Relaxed crystal structures

NH4GaF4 (I4/mcm), relaxed in HSE06+D3:
{"group": "I4/mcm", "cell": {"a": 5.259, "c": 12.779}, "sites": [["N", "4b", 0, 0.5, 0.25], ["H", "16l", 0.111, 0.611, 0.2032], ["Ga", "4c", 0, 0, 0], ["F", "8f", 0, 0, 0.1437], ["F", "8h", 0.1873, 0.6873, 0]]}

TlGaNH (P3m1), relaxed in HSE06+D3:
{"group": "P3m1", "cell": {"a": 3.164, "c": 6.951}, "sites": [["Ga", "1b", "1/3", "2/3", 0.35], ["Tl", "1b", "1/3", "2/3", 0.7434], ["N", "1c", "2/3", "1/3", 0.2517], ["H", "1c", "2/3", "1/3", 0.1045]]}

TlGaNH (P3m1), no spin, relaxed in HSE06+D3:
{"group": "P3m1", "cell": {"a": 3.198, "c": 7.056}, "sites": [["Ga", "1b", "1/3", "2/3", 0.34], ["Tl", "1c", "2/3", "1/3", 0.7075], ["N", "1c", "2/3", "1/3", 0.2396], ["H", "1c", "2/3", "1/3", 0.0945]]}

Ga2B3N3Te2 (P3), relaxed in HSE06+D3:
{"group": "P3", "cell": {"a": 4.294, "c": 12.097}, "sites": [["Te", "1a", 0, 0, 0], ["Ga", "1b", "1/3", "2/3", 0.092], ["Te", "1b", "1/3", "2/3", 0.3013], ["Ga", "1c", "2/3", "1/3", 0.4319], ["B", "3d", 0.3333, 0.0001, 0.7087], ["N", "3d", 0.6666, -0.0001, 0.7087]]}

Ga(NH2)Te (Cmc21), relaxed in HSE06+D3:
{"group": "Cmc2_1", "cell": {"a": 4.107, "b": 13.895, "c": 5.462}, "sites": [["Ga", "4a", 0, 0.0733, 0], ["N", "4a", 0, 0.0571, 0.642], ["Te", "4a", 0, 0.6671, 0.1519], ["H", "8b", 0.1949, 0.0939, 0.573]]}

GaTe4(NH2) (P1), relaxed in HSE06+D3:
{"group": "P1", "cell": {"a": 4.17, "b": 15.233, "c": 5.653, "alpha": 95.59, "beta": 89.84, "gamma": 82.73}, "sites": [["Ga", "1a", 0.9675, 0.0649, 0.9966], ["Ga", "1a", 0.0219, 0.9398, 0.4631], ["N", "1a", 0.9653, 0.0583, 0.6444], ["N", "1a", 0.0165, 0.9461, 0.1147], ["H", "1a", 0.1397, 0.094, 0.5923], ["H", "1a", 0.7547, 0.0931, 0.5951], ["H", "1a", 0.2226, 0.9094, 0.044], ["H", "1a", 0.836, 0.912, 0.0476], ["Te", "1a", 0.4274, 0.1487, 0.1687], ["Te", "1a", 0.5602, 0.8565, 0.5945], ["Te", "1a", 1.2119, 0.3004, 0.6952], ["Te", "1a", 0.1621, 0.4408, 1.0502], ["Te", "1a", 0.7737, 0.37, 0.3679], ["Te", "1a", 0.1419, 0.6333, 0.4106], ["Te", "1a", 0.6013, 0.564, 0.7263], ["Te", "1a", 0.5266, 0.7038, 0.0843]]}

Ga2Te11(NH2)2 (P1), relaxed in HSE06+D3:
{"group": "P1", "cell": {"a": 4.204, "b": 18.827, "c": 5.706, "alpha": 94.51, "beta": 89.76, "gamma": 90.43}, "sites": [["Ga", "1a", 0.9994, 0.0515, 0.9939], ["Ga", "1a", 0.9909, 0.9521, 0.4673], ["N", "1a", 0.9927, 0.0466, 0.6444], ["N", "1a", 0.9888, 0.9567, 0.1205], ["H", "1a", 0.1832, 0.0754, 0.5918], ["H", "1a", 0.8008, 0.0748, 0.5957], ["H", "1a", 0.1746, 0.9268, 0.0532], ["H", "1a", 0.7925, 0.9294, 0.0571], ["Te", "1a", 0.5003, 0.118, 0.1595], ["Te", "1a", 0.4884, 0.886, 0.6016], ["Te", "1a", 0.3496, 0.237, 0.6849], ["Te", "1a", 0.3719, 0.3483, 0.0341], ["Te", "1a", 0.9533, 0.2919, 0.3545], ["Te", "1a", 0.4631, 0.5004, 0.3872], ["Te", "1a", 0.8779, 0.4445, 0.7104], ["Te", "1a", 0.883, 0.5569, 0.0628], ["Te", "1a", 0.9618, 0.7095, 0.4253], ["Te", "1a", 0.3818, 0.6546, 0.7433], ["Te", "1a", 0.3761, 0.7651, 0.0968]]}

Ga2Te11(NH2)2 (P1), relaxed in r2SCAN+rVV10:
{"group": "P1", "cell": {"a": 4.253, "b": 19.756, "c": 5.766, "alpha": 95.19, "beta": 89.76, "gamma": 90.61}, "sites": [["Ga", "1a", 0.9994, 0.0495, 0.9939], ["Ga", "1a", 0.9915, 0.954, 0.4636], ["N", "1a", 0.9957, 0.0441, 0.6452], ["N", "1a", 0.9906, 0.9591, 0.1187], ["H", "1a", 0.186, 0.0715, 0.5952], ["H", "1a", 0.8067, 0.0714, 0.598], ["H", "1a", 0.1764, 0.931, 0.0517], ["H", "1a", 0.7973, 0.9324, 0.0546], ["Te", "1a", 0.5009, 0.1135, 0.1557], ["Te", "1a", 0.4877, 0.8904, 0.5899], ["Te", "1a", 0.3453, 0.2395, 0.6749], ["Te", "1a", 0.3665, 0.3463, 0.0281], ["Te", "1a", 0.9434, 0.2927, 0.3478], ["Te", "1a", 0.4588, 0.5008, 0.3801], ["Te", "1a", 0.8738, 0.447, 0.7031], ["Te", "1a", 0.88, 0.5555, 0.0564], ["Te", "1a", 0.9569, 0.7109, 0.4186], ["Te", "1a", 0.3801, 0.6583, 0.7353], ["Te", "1a", 0.3792, 0.7645, 0.092]]}

Ga2Te5(NH2)2 (P1), relaxed in HSE06+D3:
{"group": "P1", "cell": {"a": 4.14, "b": 11.442, "c": 5.568, "alpha": 96.99, "beta": 89.31, "gamma": 91.07}, "sites": [["Ga", "1a", 0.9994, 0.088, 0.9996], ["Ga", "1a", 0.9872, 0.9181, 0.4564], ["N", "1a", 0.9942, 0.0762, 0.6421], ["N", "1a", 0.9865, 0.9292, 0.1051], ["H", "1a", 0.1895, 0.1222, 0.5868], ["H", "1a", 0.8013, 0.122, 0.5931], ["H", "1a", 0.1757, 0.882, 0.0274], ["H", "1a", 0.7877, 0.8843, 0.0336], ["Te", "1a", 0.5018, 0.2013, 0.1758], ["Te", "1a", 0.4798, 0.8051, 0.5799], ["Te", "1a", 0.3648, 0.411, 0.7096], ["Te", "1a", 0.3848, 0.596, 0.0721], ["Te", "1a", 0.9507, 0.5028, 0.3923]]}

GaTe4(NH2) (P1), relaxed in HSE06+D3:
{"group": "P1", "cell": {"a": 4.18, "b": 30.607, "c": 5.572, "alpha": 93.9, "beta": 89.82, "gamma": 90.26}, "sites": [["Ga", "1a", 0.9988, 0.0327, 0.9896], ["Ga", "1a", 0.9916, 0.9684, 0.4649], ["Ga", "1a", 0.487, 0.8087, 0.9074], ["Ga", "1a", 0.4859, 0.7447, 0.3834], ["N", "1a", 0.9939, 0.0272, 0.6334], ["N", "1a", 0.9922, 0.9739, 0.1137], ["N", "1a", 0.4862, 0.8034, 0.5521], ["N", "1a", 0.4834, 0.7498, 0.0316], ["H", "1a", 0.1854, 0.0443, 0.5738], ["H", "1a", 0.8013, 0.0442, 0.5774], ["H", "1a", 0.1823, 0.9566, 0.0425], ["H", "1a", 0.7987, 0.9571, 0.0435], ["H", "1a", 0.678, 0.8206, 0.4938], ["H", "1a", 0.2944, 0.8204, 0.4953], ["H", "1a", 0.6724, 0.7323, 0.9597], ["H", "1a", 0.2883, 0.733, 0.9636], ["Te", "1a", 0.4988, 0.0744, 0.1527], ["Te", "1a", 0.4897, 0.9271, 0.6019], ["Te", "1a", 0.9876, 0.8499, 0.0752], ["Te", "1a", 0.9842, 0.7033, 0.5192], ["Te", "1a", 0.3427, 0.149, 0.6642], ["Te", "1a", 0.3576, 0.2199, 0.0019], ["Te", "1a", 0.9443, 0.1848, 0.3305], ["Te", "1a", 0.4559, 0.3196, 0.3326], ["Te", "1a", 0.8626, 0.2848, 0.6652], ["Te", "1a", 0.8662, 0.3564, 0.0039], ["Te", "1a", 0.9622, 0.4565, 0.3457], ["Te", "1a", 0.3692, 0.4199, 0.6736], ["Te", "1a", 0.3727, 0.4915, 0.0125], ["Te", "1a", 0.4558, 0.5924, 0.3536], ["Te", "1a", 0.8711, 0.5578, 0.6798], ["Te", "1a", 0.8691, 0.6284, 0.0215]]}

Ga2Te11(NH2)2 (P1), relaxed in HSE06+D3:
{"group": "P1", "cell": {"a": 4.168, "b": 19.568, "c": 5.592, "alpha": 90.46, "beta": 90.13, "gamma": 93.8}, "sites": [["Ga", "1a", 0.9977, 0.0504, 0.9818], ["Ga", "1a", 0.969, 0.9531, 0.4791], ["N", "1a", 0.9973, 0.045, 0.6286], ["N", "1a", 0.9687, 0.9586, 0.1264], ["H", "1a", 0.2, 0.0717, 0.5688], ["H", "1a", 0.8143, 0.0723, 0.5665], ["H", "1a", 0.1512, 0.9311, 0.0636], ["H", "1a", 0.7658, 0.932, 0.0645], ["Te", "1a", 0.5179, 0.1151, 0.1359], ["Te", "1a", 0.4498, 0.8887, 0.6308], ["Te", "1a", 0.6409, 0.2352, 0.678], ["Te", "1a", 1.0927, 0.2893, 0.019], ["Te", "1a", 0.6715, 0.3421, 0.3582], ["Te", "1a", 0.7054, 0.4567, 0.8626], ["Te", "1a", 0.2894, 0.5099, 0.52], ["Te", "1a", 0.741, 0.5652, 0.1867], ["Te", "1a", 0.2737, 0.6617, 0.8305], ["Te", "1a", 0.8607, 0.7163, 0.4966], ["Te", "1a", 0.2971, 0.7706, 0.1525]]}
